Relaxed surfaces of Cu4TiTe4 (I-42m)

Miller indices refer to the conventional cell with roughly a = 6.0 Å, c = 12.1 Å. A slab's termination, or an adsorbate's site, needn't be the most stable one. Unless it was free, the lattice is the bulk crystal's, which may come from another functional.

A (101) slab (24 Cu, 24 Te and 6 Ti atoms), relaxed in r2SCAN+rVV10 with the first 24 atoms held:
54
Lattice="7.3155 0 0 -2.5306 10.8221 0 0 0 30.62" pbc="T T F"
Te 1.239 1.126 12.045
Te 3.632 6.537 12.045
Cu 6.119 0.529 12.657
Cu 1.196 5.94 12.657
Te 4.922 2.732 13.269
Te -0.001 8.143 13.269
Cu 2.596 2.086 14.056
Cu 4.989 7.497 14.056
Te 1.239 4.247 14.605
Te 3.632 9.658 14.605
Ti 4.923 1.058 15.31
Cu 6.119 3.763 15.31
Ti 0 6.469 15.31
Cu 1.196 9.174 15.31
Te 2.445 0.479 16.015
Te 4.838 5.89 16.015
Cu 7.25 0.029 16.564
Cu 2.327 5.44 16.564
Te 6.162 2.184 17.351
Te 1.239 7.595 17.351
Cu 3.727 1.587 17.963
Cu -1.196 6.998 17.963
Te 2.53 3.79 18.575
Te 4.922 9.201 18.575
Cu -1.531 10.462 7.708
Te -0.064 1.833 7.942
Te 2.347 7.073 7.948
Te 3.57 3.28 9.114
Cu 5.133 1.372 9.206
Cu 0.246 6.743 9.215
Te -1.416 8.566 9.264
Ti 7.265 0.035 10.029
Cu 1.218 2.712 10.009
Ti 2.387 5.417 9.973
Cu 3.458 8.115 10
Te -0.108 4.815 10.76
Te 2.255 10.267 10.75
Cu 4.661 4.339 11.189
Cu -0.267 9.766 11.228
Cu 0.222 3.037 19.421
Cu 2.609 8.52 19.406
Te -1.119 5.274 19.861
Te 1.267 10.695 19.87
Cu 3.798 4.733 20.624
Ti 4.969 7.514 20.582
Cu -1.188 10.25 20.603
Ti 2.556 2.113 20.653
Cu 5.043 1.499 21.319
Te 2.485 6.844 21.357
Te 0.181 1.542 21.51
Cu 0.007 6.771 21.501
Te 3.807 3.196 22.661
Te -1.003 8.719 22.686
Cu 3.982 8.005 22.917

A (112) slab (12 Cu, 12 Te and 3 Ti atoms), relaxed in r2SCAN+rVV10 with the first 9 atoms held:
27
Lattice="7.3155 0 0 0 8.367 0 0 0 23.3738" pbc="T T F"
Ti 4.923 4.183 10.782
Te 2.53 0 11.573
Te 6.162 2.018 11.646
Te 6.162 6.349 11.646
Te 2.445 4.183 11.694
Cu 7.25 4.183 12.404
Cu 3.727 2.092 12.498
Cu 3.727 6.275 12.498
Cu 0.204 0 12.592
Ti 7.306 0 7.548
Te 4.836 0 8.149
Te 4.906 4.183 8.134
Te 1.232 2.153 8.168
Te 1.232 6.214 8.168
Cu 2.366 0 8.969
Cu 6.094 2.089 9.062
Cu 2.572 4.183 9.15
Cu 6.094 6.278 9.062
Cu 4.933 4.183 13.757
Ti 2.525 0 14.192
Cu 1.241 2.21 14.87
Cu 1.241 6.157 14.87
Cu 4.959 0 15.008
Te 3.747 2.205 15.136
Te 7.139 4.183 15.13
Te 3.747 6.162 15.136
Te 0.085 0 15.21

A (213) slab (20 Cu, 20 Te and 5 Ti atoms), relaxed in r2SCAN+rVV10 with the first 17 atoms held:
45
Lattice="7.3155 0 0 2.3924 13.0112 0 0 0 25.432" pbc="T T F"
Te 7.23 12.771 10.777
Cu 8.512 10.541 11
Te 1.239 1.861 11.301
Cu 4.719 12.583 11.461
Te 4.922 3.827 11.764
Cu 6.119 1.565 12.104
Ti 7.315 8.071 12.104
Te 1.239 5.754 12.366
Cu 2.596 3.558 12.746
Te 4.838 7.83 12.984
Cu 6.119 5.6 13.207
Te 8.555 9.932 13.508
Cu 2.327 7.643 13.668
Te 4.922 11.897 13.971
Ti 4.923 3.13 14.311
Cu 6.119 9.636 14.311
Te 6.162 0.814 14.573
Te 7.286 0.749 7.26
Te 3.562 2.644 7.738
Ti 2.346 4.9 7.874
Cu 3.4 11.653 8.001
Te 7.2 4.721 8.476
Cu 5.172 0.959 8.61
Cu 1.173 2.465 8.788
Te 3.629 6.77 9.035
Cu 4.721 4.439 9.216
Te 7.324 8.769 9.534
Ti 0.004 0.006 9.917
Cu 8.487 6.496 9.897
Te 3.658 10.631 10.221
Cu 5.013 8.387 10.512
Cu 7.339 7.352 15.051
Cu 2.595 11.572 15.058
Te 2.476 2.87 15.217
Cu 7.328 2.894 15.32
Cu 3.759 0.632 15.451
Cu 3.627 5.05 15.67
Te 6.141 5.05 15.771
Te 2.285 7.007 16.271
Ti 4.934 11.339 16.572
Cu 3.606 9.03 16.735
Te 6.142 8.91 16.84
Cu 7.415 11.035 17.337
Te 2.55 11.141 17.593
Te 3.806 0.121 17.952

A (105) slab (40 Cu, 40 Te and 10 Ti atoms), relaxed in r2SCAN+rVV10 with the first 34 atoms held:
90
Lattice="5.9163 0 0 0 31.9239 0 0 0 25.8218" pbc="T T F"
Te 4.489 3.011 10.975
Te 1.531 18.973 10.975
Cu 0 14.411 11.395
Cu 2.958 30.373 11.395
Te 1.427 9.629 11.55
Te 4.385 25.591 11.55
Cu 0 4.997 11.799
Ti 2.958 4.997 11.799
Ti 0 20.959 11.799
Cu 2.958 20.959 11.799
Te 1.427 0.366 12.048
Te 4.385 16.328 12.048
Cu 2.958 11.546 12.202
Cu 0 27.508 12.202
Te 4.489 6.984 12.623
Te 1.531 22.946 12.623
Cu 2.958 2.256 12.911
Cu 0 18.218 12.911
Te 1.531 13.49 13.199
Te 4.489 29.452 13.199
Cu 0 8.929 13.619
Cu 2.958 24.89 13.619
Te 1.427 4.147 13.774
Te 4.385 20.108 13.774
Ti 0 15.477 14.023
Cu 2.958 15.477 14.023
Cu 0 31.439 14.023
Ti 2.958 31.439 14.023
Te 4.385 10.846 14.272
Te 1.427 26.808 14.272
Cu 2.958 6.064 14.427
Cu 0 22.026 14.427
Te 4.489 1.502 14.847
Te 1.531 17.464 14.847
Te 4.358 27.262 7.546
Te 1.497 11.277 7.601
Te 0.995 2.302 7.716
Te 4.471 17.59 8.096
Te 4.431 8.482 8.522
Te 1.437 24.504 8.618
Cu 2.745 0.931 8.658
Cu 5.384 29.065 8.911
Cu 2.587 13.071 8.997
Te 1.324 15.163 9.256
Ti 4.421 15.278 9.372
Te 4.415 31.264 9.425
Cu 2.393 3.3 9.535
Cu 0.007 10.369 9.487
Ti 2.963 10.398 9.525
Cu 5.435 19.435 9.512
Cu 2.901 26.511 9.483
Ti 5.87 26.457 9.485
Te 1.513 5.732 9.71
Cu 0.296 1.143 9.829
Te 4.377 21.721 9.787
Cu 2.8 17.123 9.945
Cu 5.07 6.596 10.088
Te 4.559 12.406 10.404
Te 1.463 28.497 10.377
Cu 2.941 7.728 10.625
Cu 5.876 23.657 10.588
Cu 1.856 25.111 11.202
Cu 4.814 27.288 14.62
Cu 5.899 12.747 15.197
Cu 2.918 28.742 15.234
Te 1.6 8.068 15.418
Te 4.421 23.901 15.444
Cu 2.111 13.879 15.734
Cu 5.758 3.351 15.877
Cu 3.254 19.331 15.993
Te 1.419 30.678 16.035
Te 4.472 14.743 16.112
Cu 2.477 1.04 16.309
Ti 0.005 10.076 16.297
Cu 2.965 10.105 16.335
Cu 5.351 17.174 16.287
Ti 2.912 25.941 16.337
Cu 5.859 25.888 16.339
Te 1.457 21.135 16.397
Ti 1.463 5.197 16.45
Te 4.282 5.311 16.566
Cu 5.545 7.404 16.825
Cu 2.426 23.333 16.911
Cu 5.703 19.544 17.164
Te 4.395 27.895 17.204
Te 1.473 11.992 17.3
Te 1.513 2.885 17.726
Te 3.953 18.173 18.106
Te 4.456 9.197 18.221
Te 1.4 25.136 18.276

A (101) slab (24 Cu, 24 Te and 6 Ti atoms), relaxed in r2SCAN+rVV10:
54
Lattice="5.9163 0 0 0 13.3813 0 0 0 30.62" pbc="T T F"
Cu 5.843 1.052 7.724
Te 1.476 5.996 7.935
Te 4.305 12.539 7.945
Te 4.486 8.615 9.078
Cu 2.625 4.202 9.199
Cu 5.589 10.814 9.244
Te 1.612 1.954 9.266
Ti 2.983 6.692 9.943
Cu 0.048 6.681 9.959
Ti 0.018 13.317 10.042
Cu 3.002 13.3 10.028
Te 4.535 4.656 10.745
Te 1.56 11.303 10.796
Cu 0.03 2.527 11.213
Cu 3.115 9.196 11.171
Te 1.473 7.407 12.003
Te 4.41 0.674 12.053
Cu 2.976 5.415 12.643
Cu 0.013 12.072 12.704
Te 1.446 3.409 13.251
Te 4.404 10.073 13.283
Cu 2.955 1.532 14.05
Cu 0.054 8.214 14.03
Te 4.51 6.12 14.603
Te 1.555 12.796 14.635
Cu 0.022 4.085 15.295
Ti 2.98 4.088 15.295
Ti 0.022 10.753 15.325
Cu 2.98 10.755 15.325
Te 4.513 2.044 15.985
Te 1.551 8.721 16.017
Cu 3.012 6.626 16.59
Cu 5.913 13.308 16.57
Te 1.446 4.768 17.337
Te 4.404 11.431 17.369
Cu 2.972 2.769 17.916
Cu 0.018 9.425 17.977
Te 1.452 0.785 18.566
Te 4.431 7.434 18.617
Cu 0.157 5.644 19.449
Cu 2.988 12.313 19.407
Te 4.519 3.538 19.824
Te 1.576 10.184 19.875
Cu 0.044 1.541 20.592
Ti 2.976 1.523 20.578
Ti 0.025 8.148 20.677
Cu 3.006 8.16 20.661
Cu 2.63 4.027 21.375
Cu 5.584 10.638 21.421
Te 4.57 12.886 21.354
Te 1.528 6.225 21.542
Te 1.347 2.302 22.675
Te 4.434 8.845 22.685
Cu 2.885 0.407 22.896

A (314) slab (28 Cu, 28 Te and 7 Ti atoms), relaxed in r2SCAN+rVV10 with the first 27 atoms held:
63
Lattice="7.3155 0 0 -2.5306 18.0869 0 0 0 26.7018" pbc="T T F"
Cu -0.204 17.471 11.293
Te 1.239 1.676 11.414
Te 3.632 10.583 11.358
Ti 2.392 12.914 11.38
Cu 4.989 8.357 11.467
Te 4.922 3.57 12.113
Cu 6.119 1.284 12.174
Cu 1.196 10.328 12.174
Te -0.085 12.568 12.225
Te 1.239 5.41 12.946
Cu 4.719 12.299 12.881
Ti 0 7.741 12.968
Te 3.632 14.59 13.001
Cu 2.596 3.184 13.055
Te -0.001 16.484 13.7
Cu 6.119 5.155 13.762
Te 4.838 7.395 13.812
Cu 1.196 14.198 13.762
Te 6.162 0.237 14.533
Cu 2.327 7.126 14.469
Ti 4.923 2.568 14.556
Te 1.239 9.417 14.589
Cu 4.989 16.098 14.643
Cu -1.196 9.025 15.349
Te 4.922 11.311 15.288
Cu 1.196 18.069 15.349
Te 2.445 2.222 15.4
Te -0.073 1.151 7.273
Cu -1.557 17.059 7.694
Te 3.544 2.927 7.966
Ti 2.334 5.156 8.407
Cu 5.134 1.145 8.649
Te 2.372 14.023 8.798
Cu 1.162 2.627 9.008
Te -0.133 4.896 8.969
Cu 3.413 11.853 9.269
Cu 4.706 4.521 9.668
Te -1.337 15.73 9.75
Ti 7.297 0.052 9.799
Te 3.626 6.862 9.794
Cu 0.266 13.862 10.128
Te -0.008 8.767 10.509
Cu 1.164 6.473 10.597
Cu 3.537 15.488 10.585
Te 2.291 17.766 10.65
Cu -0.011 2.208 15.558
Cu 0.04 6.679 15.811
Te 1.29 13.136 16.078
Cu 3.622 4.299 16.153
Te 6.132 4.306 16.239
Ti 0.016 15.494 16.168
Cu 2.603 10.85 16.345
Cu -1.156 12.93 16.919
Te 2.3 6.187 16.979
Cu 2.489 15.133 17.01
Te 4.945 15.212 17.074
Cu 3.633 8.134 17.685
Te 1.235 17.158 17.743
Te 6.172 8.006 17.776
Ti 4.966 10.455 17.792
Cu 0.146 10.063 18.488
Te 2.591 10.123 18.812
Te -1.07 12.077 19.339

A (101) slab (12 Cu, 12 Te and 3 Ti atoms), relaxed in r2SCAN+rVV10 with the first 11 atoms held:
27
Lattice="5.9163 0 0 -2.9582 6.6907 0 0 0 30.008" pbc="T T F"
Te 4.385 0.678 12.045
Cu 2.958 5.383 12.657
Te 1.427 3.397 13.269
Cu 2.958 1.531 14.056
Te -1.427 6.107 14.605
Cu 0 4.075 15.31
Ti 2.958 4.075 15.31
Te 4.489 2.043 16.015
Cu 2.958 6.619 16.564
Te 1.427 4.753 17.351
Cu 2.958 2.767 17.963
Cu -0.057 1.113 7.702
Te 1.314 5.949 7.851
Cu 2.689 4.253 9.074
Te 1.603 2.025 9.259
Cu 0.043 6.658 9.986
Ti 2.944 6.682 10.02
Te -1.408 4.656 10.732
Cu 0.046 2.526 11.254
Te 1.451 0.753 18.565
Cu 0.092 5.649 19.484
Te -1.4 3.543 19.837
Cu 0.026 1.51 20.611
Ti 2.971 1.512 20.616
Cu 2.476 4.056 21.217
Te 1.502 6.287 21.529
Te 1.468 2.23 22.592

A (001) slab (12 Cu, 12 Te and 3 Ti atoms), relaxed in r2SCAN+rVV10:
27
Lattice="5.9163 0 0 0 5.9163 0 0 0 32.3745" pbc="T T F"
Cu 0 0 7.62
Te 1.571 1.571 8.653
Te 4.346 4.346 8.653
Ti 0 0 10.199
Cu 2.958 0 10.165
Cu 0 2.958 10.165
Te 4.384 1.533 11.693
Te 1.533 4.384 11.693
Cu 0 0 13.023
Cu 2.958 2.958 13.347
Te 1.428 1.428 14.677
Te 4.489 4.489 14.677
Cu 2.958 0 16.187
Cu 0 2.958 16.187
Ti 2.958 2.958 16.187
Te 4.489 1.428 17.698
Te 1.428 4.489 17.698
Cu 2.958 2.958 19.027
Cu 0 0 19.352
Te 1.533 1.533 20.681
Te 4.384 4.384 20.681
Ti 0 0 22.176
Cu 2.958 0 22.209
Cu 0 2.958 22.209
Te 4.346 1.571 23.722
Te 1.571 4.346 23.722
Cu 0 0 24.755

A (114) slab (20 Cu, 20 Te and 5 Ti atoms), relaxed in r2SCAN+rVV10 with the first 18 atoms held:
45
Lattice="8.367 0 0 4.1835 10.2966 0 0 0 25.8143" pbc="T T F"
Cu 2.092 1.798 11.141
Cu 6.275 1.798 11.141
Te 2.018 4.378 11.15
Te 6.349 4.378 11.15
Cu 4.183 5.151 12.227
Te 8.367 7.875 12.309
Ti 8.367 0.098 12.36
Te 4.183 7.755 12.395
Cu 8.367 5.342 12.494
Te 2.165 0.979 13.588
Te 6.202 0.979 13.588
Cu 6.275 8.695 13.579
Cu 10.459 8.695 13.579
Cu 8.367 1.751 14.665
Te 4.183 4.475 14.747
Te 8.367 4.355 14.833
Ti 8.367 6.995 14.798
Cu 4.183 1.943 14.932
Te 8.367 4.26 7.089
Te 4.183 4.373 7.355
Ti 8.367 6.818 7.607
Cu 4.183 1.966 7.828
Cu 6.353 5.098 8.614
Cu 10.381 5.098 8.614
Te 6.201 7.738 8.628
Te 10.533 7.738 8.628
Cu 8.367 3.647 9.548
Te 8.367 0.95 9.824
Cu 8.367 8.457 9.792
Ti 4.183 3.503 9.9
Te 4.183 0.798 9.984
Cu 4.183 8.662 10.016
Cu 4.183 9.391 15.197
Cu 6.294 5.266 16.043
Cu 10.44 5.266 16.043
Te 6.212 7.875 16.067
Te 10.521 7.875 16.067
Cu 8.367 9.115 16.421
Te 8.367 0.774 17.164
Ti 4.183 3.78 17.322
Te 4.183 1.094 17.385
Cu 1.896 2.305 17.55
Cu 6.471 2.305 17.55
Te 2.052 4.614 18.519
Te 6.315 4.614 18.519

A (211) slab (16 Cu, 16 Te and 4 Ti atoms), relaxed in r2SCAN+rVV10 with the first 13 atoms held:
36
Lattice="7.3155 0 0 0.1382 11.1132 0 0 0 24.7683" pbc="T T F"
Te 1.291 6.374 10.53
Cu 2.327 1.503 10.888
Te 7.316 2.446 11.271
Cu 1.334 8.736 11.569
Te 6.214 9.498 11.958
Cu 0.204 4.856 12.251
Te 5.008 5.514 12.518
Cu 6.119 0.802 12.861
Ti 2.531 6.359 12.861
Te 3.684 1.619 13.114
Cu 4.857 7.861 13.472
Te 2.532 8.805 13.855
Cu 3.727 3.982 14.153
Te 7.244 3.868 7.223
Ti 4.844 4.693 7.712
Te 6.126 11.101 7.875
Cu 1.154 10.398 8.05
Te 4.822 7.127 8.608
Cu 6.936 5.779 8.81
Cu 6.097 2.359 8.975
Te 3.623 3.091 9.273
Cu 5.204 9.5 9.632
Te 2.676 10.251 9.968
Ti 7.273 0.013 10.288
Cu 3.7 5.473 10.251
Te 1.283 4.733 14.548
Cu 2.532 0.116 14.843
Cu 0.898 7.194 14.845
Te 7.323 0.744 15.115
Cu 4.824 5.963 15.12
Ti 4.783 1.596 15.53
Cu 6.894 3.202 15.568
Te 6.155 7.859 15.998
Cu 5.696 10.264 16.014
Te 4.767 3.969 16.668
Te 3.523 0.038 17.164

A (110) slab (12 Cu, 12 Te and 3 Ti atoms), relaxed in r2SCAN+rVV10:
27
Lattice="7.3155 0 0 -2.5306 6.8638 0 0 0 27.2505" pbc="T T F"
Te 2.919 6.533 7.38
Te 2.059 1.227 9.104
Cu 2.531 4.932 9.364
Ti 4.628 6.633 9.362
Cu 4.45 0.502 9.532
Te 5.216 4.081 9.565
Cu -0.054 5.66 9.805
Cu 1.042 1.548 11.46
Te 1.197 4.124 11.464
Cu 3.788 4.915 11.545
Te 5.949 0.62 11.602
Te 2.202 0.661 13.625
Cu 4.613 1.517 13.625
Ti 2.452 3.275 13.625
Te 4.959 4.044 13.625
Cu 0.14 5.006 13.625
Te 5.949 0.62 15.648
Cu 3.788 4.915 15.706
Cu 1.042 1.548 15.791
Te 1.197 4.124 15.787
Cu -0.054 5.66 17.445
Cu 4.45 0.502 17.719
Te 5.216 4.081 17.685
Cu 2.531 4.932 17.886
Ti 4.628 6.633 17.889
Te 2.059 1.227 18.146
Te 2.919 6.533 19.871

A (217) slab (32 Cu, 32 Te and 8 Ti atoms), relaxed in r2SCAN+rVV10 with the first 27 atoms held:
72
Lattice="11.114 0 0 -1.5747 13.1353 0 0 0 25.9196" pbc="T T F"
Te 0.795 8.732 11.023
Cu 4.028 3.148 11.174
Ti 3.24 9.715 11.174
Te 6.39 4.168 11.375
Cu 8.099 11.63 11.672
Te -0.669 12.601 11.667
Cu 2.453 6.956 11.893
Cu 7.921 2.282 12.115
Te 4.871 7.842 12.069
Te 10.334 3.214 12.462
Ti 1.666 4.197 12.613
Cu 0.878 10.765 12.613
Te 3.241 11.784 12.814
Cu 6.524 6.112 13.111
Te 8.87 7.083 13.106
Cu 0.878 1.438 13.332
Te 3.297 2.323 13.508
Cu 4.772 9.899 13.554
Te 7.184 10.831 13.901
Cu 10.418 5.246 14.052
Ti 9.63 11.814 14.052
Te 1.666 6.266 14.253
Cu 4.949 0.593 14.549
Te 7.295 1.564 14.545
Cu 8.843 9.055 14.771
Te 0.147 9.94 14.947
Cu 3.197 4.381 14.993
Te -0.174 10.894 7.231
Te 7.271 2.935 7.326
Cu 4.994 2.006 7.599
Te 5.732 6.791 7.72
Te 0.227 1.849 8.257
Ti 8.133 7.731 8.359
Cu 8.927 1.612 8.714
Te 3.932 10.508 8.767
Cu 1.45 10.071 8.947
Cu 7.132 4.961 8.958
Cu -0.695 12.64 8.993
Te 9.606 5.757 9.14
Cu -1.085 9.611 9.062
Te 3.889 1.086 9.6
Cu 5.383 8.519 9.594
Ti 6.394 2.075 9.731
Cu 4.931 5.963 10.021
Cu 0.216 3.534 10.121
Te 7.74 9.572 10.148
Te 2.426 4.978 10.208
Cu 4.029 12.472 10.44
Te 8.038 0.226 10.631
Cu 9.481 7.749 10.711
Te 5.639 5.24 15.32
Cu 0.85 3.248 15.403
Ti 8.12 6.254 15.504
Cu 7.237 12.833 15.525
Te 0.094 0.738 15.743
Cu 0.416 12.253 15.89
Te 4.118 9.093 15.973
Cu 7.304 3.507 16.253
Te 9.743 4.387 16.423
Cu 5.814 7.397 16.568
Cu 1.71 8.913 16.593
Ti 2.962 6.507 16.705
Te 2.529 13.031 16.91
Ti 6.633 0.836 17.04
Cu 4.426 11.336 17.045
Te 8.115 8.327 17.15
Te 2.504 3.923 17.447
Cu 10.063 6.694 17.381
Cu 4.444 2.357 17.559
Te 6.639 12.102 17.91
Te 1.127 7.367 18.421
Te 6.644 2.881 18.64
